Relaxed surfaces of N18HLi53 (P3m1)

Miller indices refer to the conventional cell with roughly a = 10.5 Å, c = 6.3 Å. A slab's termination, or an adsorbate's site, needn't be the most stable one. Unless it was free, the lattice is the bulk crystal's, which may come from another functional.

A (10-10) slab (2 H, 106 Li and 36 N atoms), relaxed in r2SCAN with the first 72 atoms held:
144
Lattice="6.275 0 0 0 10.5856 0 0 0 32.4433" pbc="T T F"
Li 0.527 1.723 12.14
Li 0.527 8.863 12.14
Li 2.681 1.772 12.169
N 4.726 1.758 12.161
Li 0.466 5.293 12.204
Li 2.654 5.293 12.178
N 4.696 5.293 12.178
Li 2.681 8.813 12.169
N 4.726 8.827 12.161
Li 1.634 0 13.25
Li 4.716 0 13.169
Li 1.559 3.527 13.182
Li 4.661 3.522 13.179
Li 1.559 7.059 13.182
Li 4.661 7.063 13.179
Li 5.787 1.782 14.139
Li 5.787 8.803 14.139
Li 3.608 1.716 14.235
N 1.559 1.78 14.213
N 1.552 5.293 14.202
Li 3.609 5.293 14.202
Li 5.75 5.293 14.202
N 1.559 8.805 14.213
Li 3.608 8.87 14.235
Li 0.439 0 15.207
N 4.708 0 15.175
Li 2.654 3.54 15.213
N 4.696 3.54 15.213
Li 0.466 3.563 15.2
Li 0.466 7.023 15.2
Li 2.654 7.045 15.213
N 4.696 7.045 15.213
Li 2.725 0 15.456
Li 1.537 1.836 16.197
Li 4.783 1.803 16.216
Li 1.559 5.293 16.241
Li 4.661 5.293 16.246
Li 1.537 8.75 16.197
Li 4.783 8.783 16.216
N 1.559 3.526 17.238
N 1.559 7.059 17.238
H 0.581 0 17.257
N 1.618 0 17.257
Li 4.624 0 17.257
Li 3.608 3.476 17.283
Li 5.787 3.592 17.273
Li 5.787 6.994 17.273
Li 3.608 7.11 17.283
Li 2.725 1.56 18.158
Li 2.725 9.026 18.158
Li 0.439 1.776 18.283
N 4.708 1.804 18.299
Li 0.527 5.293 18.324
Li 2.681 5.293 18.267
N 4.726 5.293 18.283
Li 0.439 8.81 18.283
N 4.708 8.782 18.299
Li 4.783 0 19.339
Li 1.634 3.471 19.261
Li 4.716 3.541 19.302
Li 4.716 7.045 19.302
Li 1.634 7.115 19.261
Li 1.537 0 19.377
N 1.559 1.746 20.321
Li 3.608 1.76 20.255
N 1.594 5.293 20.313
Li 3.629 5.293 20.313
Li 5.796 5.293 20.313
N 1.559 8.839 20.321
Li 3.608 8.826 20.255
Li 5.787 1.809 20.36
Li 5.787 8.776 20.36
Li 1.706 0 7.077
Li 1.747 3.353 7.053
Li 1.747 7.233 7.053
H 0.804 5.293 7.41
Li 5.914 1.454 8.027
Li 5.914 9.131 8.027
N 1.611 1.734 8.103
Li 3.61 1.977 8.144
N 1.606 5.293 8.066
Li 3.917 5.293 8.103
Li 3.61 8.608 8.144
N 1.611 8.852 8.103
Li 0.099 3.717 8.785
Li 0.099 6.869 8.785
Li 2.853 0 9.031
N 4.864 0 9.086
Li 0.696 0 9.246
N 4.493 3.514 9.161
Li 2.482 3.62 9.176
Li 2.482 6.966 9.176
N 4.493 7.071 9.161
Li 1.56 1.844 10.112
Li 4.738 1.763 10.104
Li 4.685 5.293 10.13
Li 1.56 8.742 10.112
Li 4.738 8.822 10.104
Li 1.439 5.293 10.202
Li 5.798 0 11.138
Li 3.606 3.53 11.1
Li 3.606 7.056 11.1
N 1.595 0 11.161
Li 3.621 0 11.179
Li 5.807 3.505 11.165
N 1.56 3.554 11.176
N 1.56 7.032 11.176
Li 5.807 7.08 11.165
Li 2.655 0 21.333
N 4.668 0 21.306
Li 2.689 3.511 21.35
N 4.748 3.531 21.325
Li 0.528 3.556 21.274
Li 0.528 7.03 21.274
Li 2.689 7.074 21.35
N 4.748 7.055 21.325
Li 0.442 0 21.411
Li 4.597 1.753 22.337
Li 4.864 5.293 22.319
Li 4.597 8.833 22.337
Li 1.547 1.772 22.432
Li 1.637 5.293 22.368
Li 1.547 8.814 22.432
Li 5.495 0 23.26
Li 3.767 3.626 23.286
Li 3.767 6.959 23.286
N 1.314 0 23.389
Li 5.948 3.435 23.392
N 1.686 3.579 23.387
N 1.686 7.006 23.387
Li 5.948 7.15 23.392
Li 3.255 0 23.644
N 4.799 5.293 24.308
N 4.643 1.767 24.364
Li 0.514 5.293 24.378
Li 2.784 5.293 24.391
N 4.643 8.819 24.364
Li 0.351 1.448 24.463
Li 2.687 2.179 24.499
Li 2.687 8.407 24.499
Li 0.351 9.138 24.463
Li 4.602 0 25.427
Li 4.796 3.556 25.371
Li 4.796 7.029 25.371

A (10-10) slab (2 H, 106 Li and 36 N atoms), relaxed in r2SCAN with the first 72 atoms held:
144
Lattice="6.275 0 0 0 10.5856 0 0 0 32.4728" pbc="T T F"
Li 0.466 1.73 12.136
Li 2.654 1.752 12.149
N 4.696 1.752 12.149
Li 0.439 5.293 12.143
N 4.708 5.293 12.111
Li 2.654 8.833 12.149
N 4.696 8.833 12.149
Li 0.466 8.856 12.136
Li 2.725 5.293 12.392
Li 1.537 3.457 13.133
Li 1.537 7.129 13.133
Li 1.559 0 13.177
Li 4.661 0 13.182
Li 4.783 3.49 13.153
Li 4.783 7.096 13.153
Li 5.787 1.701 14.209
N 1.559 1.766 14.174
Li 3.608 1.817 14.219
H 0.581 5.293 14.194
N 1.618 5.293 14.194
Li 4.624 5.293 14.194
N 1.559 8.819 14.174
Li 3.608 8.768 14.219
Li 5.787 8.885 14.209
Li 2.725 3.733 15.094
Li 2.725 6.853 15.094
Li 2.681 0 15.203
N 4.726 0 15.219
Li 0.439 3.517 15.219
N 4.708 3.489 15.235
Li 0.439 7.068 15.219
N 4.708 7.097 15.235
Li 0.527 0 15.26
Li 1.634 1.822 16.197
Li 4.716 1.752 16.238
Li 1.634 8.764 16.197
Li 4.716 8.833 16.238
Li 1.537 5.293 16.314
Li 4.783 5.293 16.275
N 1.594 0 17.249
Li 3.629 0 17.249
Li 5.796 0 17.249
Li 3.608 3.533 17.191
Li 3.608 7.053 17.191
N 1.559 3.546 17.257
Li 5.787 3.483 17.296
N 1.559 7.039 17.257
Li 5.787 7.102 17.296
Li 0.527 1.723 18.244
Li 0.527 8.863 18.244
Li 2.681 1.772 18.273
N 4.726 1.758 18.264
Li 0.466 5.293 18.308
Li 2.654 5.293 18.282
N 4.696 5.293 18.282
Li 2.681 8.813 18.273
N 4.726 8.827 18.264
Li 4.716 0 19.273
Li 1.559 3.527 19.285
Li 4.661 3.522 19.283
Li 1.559 7.059 19.285
Li 4.661 7.063 19.283
Li 1.634 0 19.353
Li 5.787 1.782 20.242
Li 5.787 8.803 20.242
Li 3.608 1.716 20.338
N 1.559 1.78 20.317
N 1.552 5.293 20.305
Li 3.609 5.293 20.305
Li 5.75 5.293 20.305
N 1.559 8.805 20.317
Li 3.608 8.87 20.338
Li 1.458 0 7.057
Li 1.646 3.561 7.096
Li 1.646 7.025 7.096
Li 3.514 1.439 7.991
Li 5.854 2.18 7.992
Li 5.854 8.405 7.992
Li 3.514 9.147 7.991
N 1.535 1.773 8.106
Li 3.67 5.293 8.075
Li 5.934 5.293 8.087
N 1.535 8.813 8.106
N 1.682 5.293 8.186
Li 0.139 0 8.883
Li 2.829 3.434 9.018
Li 2.829 7.151 9.018
N 4.464 0 9.094
N 4.832 3.581 9.067
N 4.832 7.004 9.067
Li 2.382 0 9.21
Li 0.653 3.656 9.213
Li 0.653 6.929 9.213
Li 4.669 1.776 10.037
Li 4.669 8.809 10.037
Li 1.49 1.76 10.126
Li 4.76 5.293 10.087
Li 1.49 8.825 10.126
Li 1.786 5.293 10.229
Li 3.581 0 11.079
Li 5.787 3.502 11.09
Li 5.787 7.084 11.09
N 1.515 0 11.164
Li 5.747 0 11.157
N 1.568 3.511 11.17
Li 3.603 3.57 11.192
Li 3.603 7.016 11.192
N 1.568 7.075 11.17
Li 0.534 0 21.271
N 4.781 0 21.272
Li 2.637 3.518 21.289
N 4.671 3.533 21.305
Li 0.455 3.562 21.305
Li 0.455 7.023 21.305
Li 2.637 7.067 21.289
N 4.671 7.053 21.305
Li 2.831 0 21.689
Li 4.743 1.783 22.303
Li 1.549 5.293 22.339
Li 4.577 5.293 22.313
Li 4.743 8.802 22.303
Li 1.482 1.822 22.379
Li 1.482 8.764 22.379
Li 5.299 0 23.298
Li 5.656 3.562 23.27
Li 5.656 7.023 23.27
N 1.757 0 23.354
Li 3.458 3.52 23.437
N 1.462 3.595 23.351
N 1.462 6.991 23.351
Li 3.458 7.065 23.437
H 0.989 0 24.039
Li 3.042 1.301 24.251
Li 0.328 5.293 24.307
N 4.582 5.293 24.301
Li 3.042 9.284 24.251
N 4.89 1.815 24.362
Li 2.582 5.293 24.418
N 4.89 8.771 24.362
Li 0.546 2.203 24.497
Li 0.546 8.382 24.497
Li 5.001 0 25.399
Li 4.671 3.564 25.374
Li 4.671 7.022 25.374

A (0001) slab (2 H, 106 Li and 36 N atoms), relaxed in r2SCAN with the first 55 atoms held:
144
Lattice="10.5856 0 0 -5.2928 9.1674 0 0 0 25.6921" pbc="T T F"
Li 0 0 11.216
Li 5.293 1.011 11.252
N 3.54 2.044 11.287
N 7.045 2.044 11.287
N 0 2.083 11.299
Li 0 4.088 11.307
Li 3.522 4.078 11.252
Li 7.063 4.078 11.252
N -1.758 5.097 11.317
N 1.758 5.097 11.317
N 5.293 5.079 11.287
Li -1.752 7.123 11.307
Li 1.752 7.123 11.307
N -3.489 8.126 11.299
N 0 8.142 11.317
N 3.489 8.126 11.299
Li 1.803 1.041 11.374
Li 8.783 1.041 11.374
Li 5.293 7.085 11.374
Li 5.293 3.056 12.341
Li -1.782 3.118 12.379
Li 1.782 3.118 12.379
Li -3.483 6.065 12.379
Li 0 6.112 12.387
Li 3.483 6.065 12.379
Li -1.701 9.152 12.379
Li 1.701 9.152 12.379
Li 0 2.05 13.305
Li 3.563 2.057 13.332
Li 7.023 2.057 13.332
Li 5.293 5.053 13.332
Li -3.517 8.142 13.305
Li 3.517 8.142 13.305
H 0 0 13.447
Li -1.723 5.117 13.393
Li 1.723 5.117 13.393
Li 0 8.101 13.393
N 3.526 0.019 14.425
N 7.059 0.019 14.425
Li 5.293 1.016 14.425
Li 1.836 1.06 14.403
Li 8.75 1.06 14.403
N 1.78 3.044 14.425
N 8.805 3.044 14.425
N 5.293 3.056 14.418
Li 3.527 4.075 14.425
Li 7.059 4.075 14.425
N 3.546 6.104 14.425
N 7.039 6.104 14.425
Li 5.293 7.047 14.403
N 0 0 14.484
Li 0 4.008 14.5
N 0 6.112 14.46
Li -1.822 7.164 14.5
Li 1.822 7.164 14.5
H 0 0 6.972
Li 3.678 2.123 7.043
Li 6.908 2.123 7.043
Li 5.293 4.921 7.043
Li 0 2.453 7.14
Li -3.168 7.941 7.14
Li 3.168 7.941 7.14
Li -1.652 5.158 7.161
Li 1.652 5.158 7.161
Li 0 8.019 7.161
Li 1.829 1.056 7.939
Li 8.756 1.056 7.939
Li 5.293 7.055 7.939
N 0 0 8.01
N 5.293 3.056 8.043
Li 5.293 0.981 8.122
Li 3.496 4.093 8.122
Li 7.09 4.093 8.122
N -1.75 3.065 8.158
N 1.75 3.065 8.158
N -3.513 6.119 8.158
N 0 6.112 8.234
N 3.513 6.119 8.158
N -1.763 9.15 8.158
N 1.763 9.15 8.158
Li 0 4.106 8.412
Li -1.737 7.114 8.412
Li 1.737 7.114 8.412
Li 3.48 2.009 9.242
Li 7.106 2.009 9.242
Li 5.293 5.149 9.242
Li 0 1.744 9.285
Li -1.841 5.049 9.328
Li 1.841 5.049 9.328
Li 0 8.237 9.328
Li -3.783 8.295 9.285
Li 3.783 8.295 9.285
Li -1.695 2.988 10.221
Li 1.695 2.988 10.221
Li 5.293 3.056 10.169
Li 0 6.112 10.247
Li -3.552 6.205 10.221
Li 3.552 6.205 10.221
Li -1.857 9.141 10.221
Li 1.857 9.141 10.221
Li 3.559 2.055 15.516
Li 7.026 2.055 15.516
Li 5.293 5.057 15.516
Li -1.795 5.075 15.553
Li 1.795 5.075 15.553
Li 0 8.184 15.553
Li 0 1.709 15.703
Li -3.813 8.313 15.703
Li 3.813 8.313 15.703
Li 3.474 0.02 16.488
Li 7.112 0.02 16.488
Li 1.754 2.999 16.488
Li 8.831 2.999 16.488
Li 5.293 3.056 16.497
Li 0 6.112 16.462
Li 3.573 6.149 16.488
Li 7.013 6.149 16.488
N 3.544 2.046 17.521
N 7.042 2.046 17.521
Li 0 4.115 17.507
N 5.293 5.075 17.521
Li -1.73 7.11 17.507
Li 1.73 7.11 17.507
Li 5.293 1.002 17.601
N 0 2.135 17.637
Li 3.515 4.082 17.601
Li 7.071 4.082 17.601
N -1.746 5.104 17.562
N 1.746 5.104 17.562
N -3.444 8.1 17.637
N 0 8.127 17.562
N 3.444 8.1 17.637
Li 1.806 1.042 17.738
Li 8.78 1.042 17.738
Li 5.293 7.083 17.738
Li 0 0 18.059
Li 5.293 3.056 18.622
Li 0 6.112 18.624
Li -1.636 3.164 18.653
Li 1.636 3.164 18.653
Li -3.371 6.168 18.653
Li 3.371 6.168 18.653
Li -1.735 9.003 18.653
Li 1.735 9.003 18.653

A (01-11) slab (2 H, 106 Li and 36 N atoms), relaxed in r2SCAN with the first 52 atoms held:
144
Lattice="10.5856 0 0 -5.2928 11.1093 0 0 0 24.1531" pbc="T T F"
Li -1.766 8.627 10.139
Li 1.766 8.627 10.139
Li 5.293 8.725 10.162
Li 0 2.612 10.367
Li 5.293 1.798 10.968
Li 1.803 1.842 11.085
Li 8.783 1.842 11.085
Li -3.577 10.653 11.235
Li 3.577 10.653 11.235
Li 3.592 3.282 11.318
Li 6.994 3.282 11.318
N -1.746 6.953 11.285
N 1.746 6.953 11.285
N 5.293 6.966 11.318
Li 0 10.626 11.255
Li -1.776 4.638 11.512
Li 1.776 4.638 11.512
N 0 0.94 11.612
N 3.54 0.965 11.58
N 7.045 0.965 11.58
Li 5.293 4.722 11.561
Li -3.521 8.425 11.637
Li 0 8.417 11.609
Li 3.521 8.425 11.637
Li 0 6.162 11.799
Li 3.471 6.121 11.945
Li 7.115 6.121 11.945
H 0 3.873 12.208
Li -1.77 10.377 12.7
Li 1.77 10.377 12.7
Li 5.293 10.4 12.752
Li 5.293 0.726 13.021
N 3.526 4.409 13.026
N 7.059 4.409 13.026
Li -1.76 8.056 13.013
Li 1.76 8.056 13.013
Li 5.293 8.116 12.998
Li 1.782 0.696 13.088
Li 8.803 0.696 13.088
N 0 4.458 13.064
Li 0 2.1 13.249
Li 3.563 2.11 13.275
Li 7.023 2.11 13.275
N -3.535 9.573 13.329
N 0 9.57 13.294
N 3.535 9.573 13.329
Li 5.293 5.892 13.371
Li -1.56 5.827 13.469
Li 1.56 5.827 13.469
Li 1.836 3.538 13.596
Li 8.75 3.538 13.596
Li 5.293 3.586 13.59
Li 3.458 1.004 6.3
Li 7.127 1.004 6.3
H 0 1.162 7.047
Li 5.293 5.766 7.328
Li -1.747 6.469 7.334
Li 1.747 6.47 7.334
Li 2.364 4.358 7.915
Li 8.22 4.358 7.915
Li 0 8.099 8.018
N 3.452 0.832 8.081
N 7.133 0.832 8.081
N 0 0.935 8.051
Li -3.757 8.06 8.088
Li 3.757 8.06 8.088
Li 5.293 2.325 8.157
N 3.487 6.091 8.218
N 7.099 6.091 8.218
N 0 6.171 8.169
Li -3.722 10.865 8.155
Li 3.722 10.865 8.154
Li 5.293 0.089 8.316
Li -1.75 9.877 8.321
Li 1.75 9.877 8.321
Li 1.615 1.992 8.411
Li 8.97 1.992 8.411
Li 0 4.293 8.922
Li 3.798 4.466 9.376
Li 6.788 4.467 9.377
N 0 9.416 9.428
Li 3.524 2.202 9.516
Li 7.062 2.202 9.516
Li -1.707 5.768 9.52
Li 1.707 5.768 9.52
Li 5.293 6.128 9.468
N -3.436 9.401 9.547
N 3.436 9.401 9.547
Li 0 0.022 9.733
N 1.89 3.545 9.757
N 8.695 3.545 9.757
Li 0 7.182 9.886
Li -1.879 11.101 9.921
Li 1.879 11.101 9.921
N 5.293 3.422 9.963
Li -3.386 7.148 9.969
Li 3.386 7.148 9.969
Li 3.517 5.693 14.595
Li 7.095 5.684 14.601
Li 0 7.91 14.576
Li -1.777 9.478 14.635
Li 1.756 9.476 14.636
Li 5.287 9.488 14.635
N 1.749 1.955 14.677
N 5.279 1.955 14.711
N 8.813 1.956 14.682
Li -3.534 7.987 14.651
Li 3.536 7.991 14.653
Li 0.008 3.491 14.97
Li 3.511 3.337 15.106
Li 7.05 3.326 15.127
N -1.804 7.005 15.147
N 1.834 6.996 15.148
N 5.299 6.992 15.106
Li -0.011 10.808 15.138
Li -3.538 10.786 15.174
Li 3.51 10.776 15.172
Li -0.029 1.071 15.508
Li 3.5 1.068 15.578
Li 7.049 1.069 15.595
Li -1.712 5.122 15.959
Li 1.788 5.114 15.984
Li 5.334 5.212 16.002
Li 0.042 6.272 16.024
N -1.77 10.363 16.356
N 1.758 10.355 16.356
N 5.287 10.363 16.352
Li 1.532 2.747 16.467
Li 5.2 2.832 16.486
Li 8.937 2.795 16.467
Li 5.311 8.462 16.544
Li 3.521 6.46 16.58
Li 7.193 6.47 16.584
Li 1.707 8.449 16.564
Li -1.667 8.462 16.559
N 0.06 4.317 16.808
N 3.613 4.489 16.811
N 7.126 4.507 16.805
Li -3.528 10.485 17.293
Li -0.003 10.531 17.279
Li 3.521 10.486 17.294
Li -1.609 4.529 17.989
Li 1.88 4.474 17.986
Li 5.442 4.555 17.998
